Relaxed structures from a DFT study of Mg on Ga's site at the Ga core of the Lomer edge dislocation in GaAs (F-43m)

They can include metastable forms and reference structures, such as a clean host or a free molecule. Learned potentials proposed many of the starting structures, and made any amorphous part.

The defect in the dipole's cell (As280Ga279Mg, net moment 0.6 μB), relaxed in r2SCAN:
560
Lattice="19.9079 -20.1493 -2.0116 19.9108 20.1493 1.9971 0 0 16.0337" pbc="T T T"
Ga 19.96 -18 -0.007
As 22.055 -16.568 -0.01
As 18.078 -16.512 -0.008
Ga 24.432 -12.284 -0.011
Ga 20.441 -12.25 -0.009
Ga 16.547 -12.141 -0.007
Ga 12.632 -11.976 -0.006
As 26.495 -10.86 0.002
As 18.532 -10.753 -0.007
As 22.451 -10.812 -0.009
As 10.616 -10.672 -0.005
As 14.639 -10.677 -0.008
Ga 8.627 -6.674 -0.002
Ga 12.601 -6.674 -0.008
Ga 16.501 -6.561 -0.008
Ga 20.37 -6.475 -0.008
Ga 24.376 -6.464 -0.009
Ga 28.469 -6.381 -0.011
Ga 32.586 -6.381 -0.012
As 10.616 -5.366 -0.005
As 6.725 -5.223 -0.002
As 14.505 -5.222 -0.007
As 18.357 -5.035 -0.007
As 22.316 -5.022 -0.008
As 26.357 -4.973 -0.009
As 34.697 -4.973 -0.012
As 30.527 -4.854 -0.011
Ga 9.394 -1.24 -0.005
Ga 11.829 -1.242 -0.005
Ga 5.568 -0.813 -0.003
Ga 15.66 -0.814 -0.007
Ga 1.552 -0.735 0
Ga 19.681 -0.736 -0.007
Ga 23.724 -0.696 -0.008
Ga 37.33 -0.695 -0.013
Ga 27.818 -0.62 -0.01
Ga 33.237 -0.618 -0.012
As 19.558 -19.401 1.996
Ga 18.296 -15.095 1.996
Ga 22.266 -15.142 1.993
As 20.333 -13.674 1.995
As 24.354 -13.742 1.991
As 16.478 -13.518 1.997
Ga 18.534 -9.36 1.996
Ga 22.456 -9.367 1.995
Ga 26.492 -9.382 2
Ga 10.616 -9.33 1.999
Ga 14.631 -9.331 1.996
As 8.607 -8.016 2.001
As 12.626 -8.016 1.996
As 16.58 -7.931 1.996
As 20.472 -7.898 1.997
As 24.458 -7.919 2
As 28.513 -7.875 1.995
Ga 10.61 -4.036 2
Ga 6.839 -3.861 2.004
Ga 14.387 -3.861 1.997
Ga 18.158 -3.622 1.996
Ga 22.127 -3.592 1.997
Ga 26.22 -3.519 1.995
Ga 34.835 -3.519 1.993
Ga 30.528 -3.362 1.993
As 8.79 -2.518 1.999
As 12.436 -2.52 2.002
As 5.119 -2.211 2.001
As 16.111 -2.21 1.997
As 20.045 -2.143 1.997
As 24.056 -2.115 1.996
As 36.996 -2.114 1.991
As 28.222 -2.021 1.995
As 32.832 -2.021 1.992
Ga 8.232 1.887 2.023
Ga 12.996 1.883 2.023
Ga 4.082 2.107 2.001
Ga 17.15 2.104 1.996
Ga 21.182 2.147 1.997
Ga 25.125 2.207 1.996
Ga 35.928 2.208 1.99
Ga 28.791 2.684 1.994
Ga 32.26 2.682 1.992
As 6.271 3.46 1.99
As 14.96 3.455 1.991
As 19.086 3.578 1.998
As 23.064 3.636 1.997
As 26.768 3.935 1.994
As 34.283 3.933 1.992
As 30.526 4.28 1.992
Ga 8.568 7.734 1.983
Ga 12.667 7.733 1.983
Ga 16.711 7.863 1.999
Ga 20.701 7.897 1.998
Ga 24.595 8.008 1.996
Ga 28.511 8.173 1.994
As 10.618 9.236 1.997
As 14.648 9.287 2.012
As 18.69 9.335 2.001
As 22.61 9.395 1.997
As 26.504 9.473 1.996
Ga 24.64 13.587 1.997
Ga 16.77 13.685 2
Ga 20.773 13.674 1.998
As 18.828 15.127 1.998
As 22.784 15.113 1.997
As 10.615 3 2.062
Ga 19.956 -18.001 4
As 22.05 -16.565 3.998
As 18.077 -16.51 4
Ga 20.446 -12.251 3.999
Ga 24.44 -12.288 3.996
Ga 16.55 -12.141 4.001
Ga 12.633 -11.977 4.002
As 26.516 -10.886 3.995
As 18.535 -10.754 4
As 22.459 -10.815 3.998
As 10.616 -10.672 4.003
As 14.64 -10.677 4
Ga 8.627 -6.676 4.006
Ga 12.602 -6.676 4
Ga 16.503 -6.563 4.001
Ga 20.371 -6.475 4
Ga 24.375 -6.463 4.003
Ga 28.47 -6.381 3.998
Ga 32.584 -6.381 3.997
As 10.616 -5.369 4.003
As 6.724 -5.225 4.006
As 14.506 -5.225 4.001
As 18.358 -5.036 4
As 22.316 -5.021 4.002
As 26.357 -4.973 4
As 34.696 -4.974 3.997
As 30.527 -4.853 3.998
Ga 9.394 -1.242 4.007
Ga 11.829 -1.244 4.006
Ga 5.548 -0.828 4.014
Ga 15.68 -0.829 4.009
Ga 1.547 -0.736 4.007
Ga 19.686 -0.737 4.001
Ga 23.726 -0.696 4
Ga 37.328 -0.695 3.995
Ga 27.818 -0.619 3.999
Ga 33.237 -0.618 3.996
As 7.731 0.509 4.011
As 13.498 0.505 4.014
As 3.68 0.698 4.003
As 17.552 0.696 3.999
As 21.584 0.747 4.001
As 25.621 0.82 4.001
As 35.432 0.821 3.994
As 29.28 1.347 3.998
As 31.768 1.345 3.997
Ga 10.616 4.58 3.993
Ga 6.417 4.905 3.994
Ga 14.815 4.901 3.993
Ga 18.875 5.005 4
Ga 22.846 5.053 4.001
Ga 26.678 5.308 3.998
Ga 34.375 5.307 3.995
Ga 30.527 5.58 3.996
As 8.591 6.207 3.989
As 12.643 6.205 3.989
As 16.787 6.403 4.002
As 20.809 6.473 4.002
As 24.663 6.631 4
As 28.516 6.839 3.998
As 32.537 6.839 3.995
Ga 10.619 10.739 3.996
Ga 14.653 10.766 4.009
Ga 18.687 10.78 4.004
Ga 22.608 10.789 4.002
Ga 26.511 10.818 4
As 16.686 12.23 4.009
As 20.67 12.25 4.003
As 24.562 12.217 4
As 12.632 12.274 4.005
Ga 22.983 16.527 4
Ga 19.018 16.558 4.003
As 21.098 18.007 4
As 19.558 -19.401 6.005
Ga 18.297 -15.095 6.005
Ga 22.266 -15.142 6.004
As 20.333 -13.673 6.004
As 24.353 -13.741 6.002
As 16.479 -13.518 6.006
Ga 18.537 -9.361 6.005
Ga 22.461 -9.37 6.003
Ga 26.505 -9.401 6.002
Ga 10.616 -9.331 6.007
Ga 14.633 -9.333 6.004
As 8.606 -8.019 6.009
As 12.627 -8.019 6.004
As 16.582 -7.933 6.004
As 20.476 -7.901 6.004
As 24.467 -7.929 6.003
As 28.514 -7.878 6.002
Ga 10.611 -4.041 6.009
Ga 6.838 -3.866 6.012
Ga 14.389 -3.865 6.005
Ga 18.164 -3.628 6.007
Ga 22.127 -3.59 6.005
Ga 26.221 -3.518 6.003
Ga 34.834 -3.518 6.001
Ga 30.528 -3.36 6.002
As 8.79 -2.524 6.006
As 12.437 -2.525 6.01
As 5.112 -2.22 6.014
As 16.117 -2.22 6.01
As 20.046 -2.143 6.005
As 24.058 -2.114 6.004
As 36.995 -2.114 5.999
As 28.223 -2.02 6.003
As 32.832 -2.02 6
Ga 8.188 1.901 6.007
Ga 13.039 1.899 6.008
Ga 4.063 2.098 6.009
Ga 17.168 2.096 6.004
Ga 21.185 2.147 6.005
Ga 25.126 2.208 6.005
Ga 35.927 2.209 5.998
Ga 28.791 2.685 6.002
Ga 32.26 2.683 6.001
As 10.615 3.103 6.025
As 6.247 3.465 6.004
As 14.984 3.46 6.006
As 19.091 3.581 6.007
As 23.065 3.638 6.006
As 26.768 3.935 6.003
As 34.283 3.934 6
As 30.526 4.281 6.001
Ga 8.605 7.705 5.997
Ga 12.631 7.704 5.996
Ga 16.702 7.858 6.006
Ga 20.696 7.896 6.006
Ga 24.592 8.008 6.004
Ga 28.51 8.173 6.002
As 10.618 9.237 6.005
As 14.627 9.262 6.005
As 18.683 9.331 6.007
As 22.606 9.394 6.005
As 26.502 9.472 6.003
Ga 24.639 13.585 6.005
Ga 16.77 13.685 6.011
Ga 20.772 13.673 6.007
As 18.828 15.128 6.008
As 22.784 15.112 6.004
Ga 19.956 -18.001 8.01
As 22.05 -16.565 8.009
As 18.077 -16.51 8.009
Ga 20.446 -12.251 8.009
Ga 24.44 -12.288 8.01
Ga 16.55 -12.141 8.01
Ga 12.633 -11.977 8.011
As 26.516 -10.886 8.009
As 18.536 -10.754 8.009
As 22.459 -10.815 8.008
As 10.616 -10.673 8.012
As 14.641 -10.677 8.009
Ga 8.626 -6.678 8.014
Ga 12.603 -6.679 8.008
Ga 16.504 -6.564 8.008
Ga 20.374 -6.478 8.008
Ga 24.376 -6.464 8.004
Ga 28.47 -6.381 8.006
Ga 32.584 -6.381 8.005
As 10.616 -5.373 8.011
As 6.723 -5.228 8.014
As 14.507 -5.227 8.009
As 18.362 -5.041 8.009
As 22.317 -5.022 8.007
As 26.358 -4.974 8.006
As 34.695 -4.974 8.004
As 30.527 -4.854 8.005
Ga 9.395 -1.246 8.011
Ga 11.83 -1.248 8.011
Ga 5.55 -0.825 8.015
Ga 15.678 -0.826 8.01
Ga 1.545 -0.739 8.017
Ga 19.688 -0.74 8.01
Ga 23.726 -0.696 8.009
Ga 37.328 -0.695 8.003
Ga 27.818 -0.619 8.007
Ga 33.236 -0.618 8.005
As 7.745 0.519 8.01
As 13.484 0.516 8.012
As 3.679 0.697 8.015
As 17.553 0.695 8.011
As 21.584 0.747 8.01
As 25.621 0.82 8.009
As 35.433 0.821 8.003
As 29.28 1.348 8.006
As 31.768 1.345 8.005
Ga 10.617 4.625 8.014
Ga 6.412 4.904 8.013
Ga 14.82 4.901 8.012
Ga 18.875 5.005 8.011
Ga 22.846 5.053 8.01
Ga 26.677 5.308 8.007
Ga 34.375 5.307 8.004
Ga 30.527 5.58 8.005
As 8.585 6.211 8.012
As 12.649 6.21 8.012
As 16.788 6.405 8.013
As 20.809 6.473 8.011
As 24.663 6.632 8.008
As 28.516 6.839 8.006
As 32.537 6.839 8.004
Ga 10.619 10.737 8.013
Ga 14.64 10.748 8.012
Ga 18.682 10.778 8.012
Ga 22.605 10.787 8.01
Ga 26.509 10.816 8.008
As 16.676 12.219 8.012
As 20.666 12.247 8.01
As 24.56 12.215 8.008
As 12.63 12.271 8.013
Ga 22.977 16.521 8.011
Ga 19.017 16.559 8.011
As 21.097 18.006 8.009
As 19.557 -19.401 10.014
Ga 18.296 -15.095 10.014
Ga 22.266 -15.142 10.015
As 20.332 -13.674 10.013
As 24.354 -13.742 10.013
As 16.478 -13.518 10.015
Ga 18.535 -9.36 10.013
Ga 22.457 -9.367 10.011
Ga 26.493 -9.383 10.006
Ga 10.616 -9.331 10.016
Ga 14.632 -9.332 10.013
As 8.606 -8.018 10.019
As 12.626 -8.018 10.014
As 16.581 -7.932 10.013
As 20.473 -7.899 10.013
As 24.459 -7.92 10.007
As 28.513 -7.875 10.01
Ga 10.611 -4.042 10.013
Ga 6.838 -3.866 10.019
Ga 14.389 -3.865 10.012
Ga 18.165 -3.629 10.012
Ga 22.129 -3.593 10.012
Ga 26.221 -3.519 10.011
Ga 34.834 -3.519 10.008
Ga 30.528 -3.362 10.01
As 8.79 -2.524 10.012
As 12.436 -2.526 10.016
As 5.112 -2.22 10.016
As 16.117 -2.22 10.011
As 20.047 -2.144 10.015
As 24.058 -2.115 10.012
As 36.995 -2.114 10.007
As 28.223 -2.021 10.011
As 32.832 -2.021 10.009
Ga 8.189 1.899 10.015
Ga 13.038 1.897 10.016
Ga 4.063 2.098 10.022
Ga 17.168 2.096 10.017
Ga 21.186 2.147 10.014
Ga 25.126 2.208 10.013
Ga 35.927 2.208 10.007
Ga 28.791 2.685 10.01
Ga 32.26 2.683 10.009
As 10.615 3.1 10.001
As 6.248 3.464 10.02
As 14.984 3.459 10.02
As 19.091 3.581 10.016
As 23.065 3.638 10.014
As 26.768 3.935 10.011
As 34.283 3.934 10.008
As 30.526 4.281 10.009
Ga 8.605 7.704 10.029
Ga 12.631 7.703 10.027
Ga 16.702 7.859 10.02
Ga 20.696 7.896 10.016
Ga 24.592 8.008 10.013
Ga 28.51 8.172 10.01
As 10.618 9.237 10.021
As 14.627 9.262 10.019
As 18.684 9.332 10.017
As 22.606 9.394 10.014
As 26.502 9.472 10.012
Ga 24.638 13.584 10.013
Ga 16.769 13.684 10.013
Ga 20.769 13.67 10.014
As 18.826 15.127 10.013
As 22.781 15.108 10.013
Ga 19.96 -18.001 12.018
As 22.055 -16.568 12.017
As 18.078 -16.512 12.017
Ga 24.432 -12.284 12.017
Ga 20.441 -12.25 12.017
Ga 16.547 -12.141 12.018
Ga 12.632 -11.976 12.019
As 26.497 -10.862 12.004
As 18.532 -10.753 12.018
As 22.452 -10.812 12.015
As 10.616 -10.672 12.02
As 14.639 -10.677 12.018
Ga 8.627 -6.676 12.023
Ga 12.602 -6.676 12.017
Ga 16.503 -6.563 12.017
Ga 20.37 -6.475 12.017
Ga 24.376 -6.464 12.015
Ga 28.469 -6.381 12.015
Ga 32.586 -6.381 12.014
As 10.616 -5.369 12.02
As 6.724 -5.225 12.023
As 14.506 -5.225 12.018
As 18.358 -5.036 12.019
As 22.316 -5.022 12.017
As 26.357 -4.973 12.015
As 34.697 -4.973 12.013
As 30.527 -4.854 12.014
Ga 9.394 -1.243 12.016
Ga 11.83 -1.245 12.016
Ga 5.547 -0.829 12.017
Ga 15.681 -0.829 12.012
Ga 1.546 -0.737 12.025
Ga 19.687 -0.738 12.019
Ga 23.726 -0.697 12.017
Ga 37.328 -0.696 12.011
Ga 27.818 -0.62 12.015
Ga 33.236 -0.618 12.013
As 7.73 0.507 12.009
As 13.5 0.504 12.011
As 3.678 0.697 12.027
As 17.553 0.696 12.022
As 21.584 0.747 12.018
As 25.621 0.82 12.017
As 35.432 0.821 12.011
As 29.28 1.347 12.014
As 31.768 1.344 12.013
Ga 10.616 4.576 12.032
Ga 6.419 4.905 12.032
Ga 14.813 4.901 12.032
Ga 18.875 5.005 12.022
Ga 22.846 5.053 12.019
Ga 26.678 5.308 12.016
Ga 34.375 5.307 12.013
Ga 30.527 5.58 12.014
As 8.591 6.205 12.037
As 12.642 6.204 12.036
As 16.786 6.403 12.024
As 20.809 6.473 12.02
As 24.663 6.632 12.017
As 28.516 6.839 12.015
As 32.537 6.839 12.013
Ga 10.619 10.738 12.029
Ga 14.652 10.765 12.016
Ga 18.687 10.78 12.02
Ga 22.608 10.788 12.018
Ga 26.51 10.817 12.017
As 16.685 12.228 12.016
As 20.669 12.249 12.019
As 24.561 12.216 12.018
As 12.632 12.274 12.02
Ga 22.977 16.521 12.016
Ga 19.016 16.557 12.019
As 21.095 18.005 12.018
As 19.561 -19.401 14.022
Ga 18.289 -15.095 14.022
Ga 22.25 -15.139 14.021
As 20.32 -13.673 14.021
As 24.325 -13.74 14.019
As 16.473 -13.518 14.023
Ga 18.534 -9.36 14.022
Ga 22.456 -9.367 14.02
Ga 26.496 -9.388 14.019
Ga 10.616 -9.33 14.024
Ga 14.631 -9.331 14.021
As 8.607 -8.016 14.027
As 12.626 -8.016 14.022
As 16.58 -7.931 14.022
As 20.472 -7.898 14.022
As 24.46 -7.922 14.02
As 28.513 -7.875 14.019
Ga 10.61 -4.036 14.023
Ga 6.84 -3.861 14.027
Ga 14.387 -3.861 14.02
Ga 18.158 -3.623 14.023
Ga 22.127 -3.592 14.021
Ga 26.22 -3.519 14.02
Ga 34.835 -3.519 14.017
Ga 30.528 -3.362 14.018
As 8.79 -2.518 14.021
As 12.436 -2.52 14.025
As 5.118 -2.212 14.029
As 16.111 -2.212 14.025
As 20.045 -2.143 14.023
As 24.056 -2.115 14.021
As 36.996 -2.114 14.016
As 28.222 -2.021 14.02
As 32.832 -2.021 14.017
Ga 8.239 1.887 13.995
Ga 12.989 1.884 13.995
Ga 4.081 2.106 14.03
Ga 17.15 2.103 14.025
Ga 21.182 2.147 14.022
Ga 25.125 2.207 14.021
Ga 35.928 2.208 14.015
Ga 28.791 2.684 14.018
Ga 32.26 2.682 14.017
As 10.615 3.006 13.97
As 6.273 3.457 14.033
As 14.958 3.453 14.034
As 19.086 3.578 14.025
As 23.064 3.636 14.023
As 26.767 3.935 14.019
As 34.283 3.933 14.017
As 30.526 4.28 14.018
Ga 8.569 7.731 14.042
Ga 12.666 7.731 14.04
Ga 16.71 7.863 14.026
Ga 20.701 7.897 14.024
Ga 24.594 8.008 14.021
Ga 28.51 8.173 14.019
As 10.618 9.236 14.027
As 14.647 9.286 14.014
As 18.69 9.335 14.024
As 22.61 9.395 14.022
As 26.504 9.472 14.021
Ga 24.639 13.586 14.022
Ga 16.77 13.684 14.024
Ga 20.772 13.673 14.024
As 18.827 15.127 14.023
As 22.784 15.112 14.023
As 7.756 0.533 16.026
As 13.472 0.529 16.028
As 3.687 0.7 16.033
As 17.544 0.697 16.028
As 21.581 0.747 16.027
As 25.62 0.82 16.026
As 35.434 0.82 16.02
As 29.28 1.347 16.023
As 31.769 1.344 16.022
Mg 10.618 4.634 16.036
Ga 6.4 4.939 16.028
Ga 14.832 4.936 16.028
Ga 18.892 5.007 16.028
Ga 22.854 5.053 16.027
Ga 26.681 5.307 16.024
Ga 34.371 5.306 16.021
Ga 30.527 5.58 16.022
As 8.513 6.272 16.031
As 12.722 6.271 16.029
As 16.817 6.406 16.03
As 20.822 6.474 16.028
As 24.668 6.632 16.025
As 28.517 6.839 16.023
As 32.535 6.839 16.021
Ga 10.619 10.739 16.028
Ga 14.649 10.76 16.029
Ga 18.687 10.78 16.029
Ga 22.608 10.789 16.027
Ga 26.511 10.818 16.025
As 16.684 12.226 16.029
As 20.67 12.249 16.028
As 24.562 12.217 16.026
As 12.632 12.274 16.029
Ga 22.983 16.526 16.027
Ga 19.018 16.558 16.028
As 21.098 18.007 16.027
